Relaxed point defects in AsKNa2 (Fm-3m)

Each is one defect in a periodic cell, named by the atoms that it adds and removes. Nearby atoms may have rearranged, and its site needn't be the most stable one. Unless it was free, the lattice is the bulk crystal's, which may come from another functional.

One K vacancy (As23K22Na46, charge -1), relaxed in r2SCAN:
91
Lattice="-7.3332 10.9999 -3.6666 -10.9999 -7.3332 3.6666 7.3332 3.6666 10.9999" pbc="T T T"
Na -5.51 9.199 -1.854
Na -9.172 9.175 -1.812
K -14.67 3.713 0.04
As -11.001 3.663 -0.001
K -7.338 3.663 -0.004
As -3.666 3.673 -0.002
As -7.335 7.341 0.003
K -3.669 7.36 -0.002
K -11.047 7.339 0.055
Na -12.833 -1.847 1.841
Na -9.183 -1.816 1.849
Na -5.487 -1.817 1.848
Na -5.494 1.828 1.822
Na -1.82 1.823 1.826
Na -12.823 1.852 1.83
Na -9.183 5.495 1.82
Na -5.494 5.502 1.836
Na -1.814 5.511 1.824
Na -9.171 9.187 1.821
Na -9.168 1.835 1.854
Na -5.511 9.186 1.851
Na -13.041 5.699 2.035
As -7.332 -3.665 3.61
K -3.668 11.048 3.626
K -10.952 -3.667 3.721
As -11.003 0.005 3.67
K -7.331 -0.037 3.711
As -3.664 0.003 3.662
K 0.052 0.057 3.668
As -14.666 3.612 3.669
K -11.049 3.72 3.668
As -7.331 3.67 3.667
K -3.648 3.669 3.659
As -0.051 3.667 3.664
As -10.946 7.33 3.667
K -7.347 7.332 3.674
As -3.665 7.331 3.67
Na 2.054 2.038 5.29
Na 2.04 5.296 5.286
Na -13.034 5.694 5.299
Na -12.807 1.843 5.521
Na -9.196 1.827 5.484
Na -5.478 1.82 5.483
Na -1.832 1.809 5.518
Na -9.175 5.483 5.521
Na -5.493 5.495 5.504
Na -1.82 5.513 5.507
Na -5.499 9.182 5.5
Na -1.832 9.163 5.483
Na -1.818 12.824 5.485
Na -8.958 -5.297 5.695
Na -8.954 -2.028 5.691
Na -5.708 -2.036 5.699
K -10.945 -0.053 7.336
K -3.719 -0.057 7.333
As -0.004 -0.001 7.34
As -7.332 0.056 7.33
K -7.334 3.64 7.338
As -10.998 3.662 7.334
As -3.665 3.662 7.328
K 0.047 3.659 7.273
K -11.048 7.338 7.277
As -7.332 7.329 7.336
K -3.664 7.338 7.339
As -0.002 7.336 7.336
As -3.67 10.999 7.34
K -0.009 10.999 7.339
As 3.664 3.665 7.388
Na -5.717 -2.041 8.961
Na 1.816 5.501 9.147
Na -1.845 -1.812 9.176
Na -9.183 1.824 9.174
Na -5.489 1.807 9.179
Na -1.839 1.824 9.152
Na 1.811 1.823 9.159
Na -9.174 5.512 9.16
Na -5.519 5.499 9.173
Na -1.825 5.485 9.15
Na -5.486 9.158 9.189
Na -1.849 9.17 9.182
Na 1.839 9.169 9.158
K -7.334 -0.048 10.955
As -3.666 0.004 11.007
K -0.008 0.004 11.031
As -7.337 3.665 10.999
K -3.665 3.669 10.999
As 0.003 3.666 10.996
K 3.68 3.661 10.971
As 7.329 3.666 10.995
Na -5.479 -1.806 12.819
Na -1.869 -1.85 12.845
